Relaxed surfaces of BeAsK (P4/nmm)

Miller indices refer to the conventional cell with roughly a = 4.0 Å, c = 8.3 Å. A slab's termination, or an adsorbate's site, needn't be the most stable one. Unless it was free, the lattice is the bulk crystal's, which may come from another functional.

A (001) slab (4 As, 4 Be and 4 K atoms), relaxed in r2SCAN+rVV10:
12
Lattice="4.0259 0 0 0 4.0259 0 0 0 28.5891" pbc="T T F"
K 3.019 3.019 7.724
As 1.006 1.006 9.171
Be 3.019 1.006 10.433
Be 1.006 3.019 10.433
As 3.019 3.019 11.709
K 1.006 1.006 13.091
K 3.019 3.019 15.498
As 1.006 1.006 16.881
Be 3.019 1.006 18.156
Be 1.006 3.019 18.156
As 3.019 3.019 19.418
K 1.006 1.006 20.866

A (001) slab (6 As, 6 Be and 6 K atoms), relaxed in r2SCAN+rVV10 with the first 6 atoms held:
18
Lattice="4.0259 0 0 0 4.0259 0 0 0 36.2986" pbc="T T F"
K 3.019 3.019 15.489
As 1.006 1.006 16.878
Be 3.019 1.006 18.149
Be 1.006 3.019 18.149
As 3.019 3.019 19.421
K 1.006 1.006 20.809
K 3.019 3.019 7.724
As 1.006 1.006 9.171
Be 3.019 1.006 10.433
Be 1.006 3.019 10.433
As 3.019 3.019 11.709
K 1.006 1.006 13.091
K 3.019 3.019 23.207
As 1.006 1.006 24.59
Be 3.019 1.006 25.866
Be 1.006 3.019 25.866
As 3.019 3.019 27.128
K 1.006 1.006 28.575
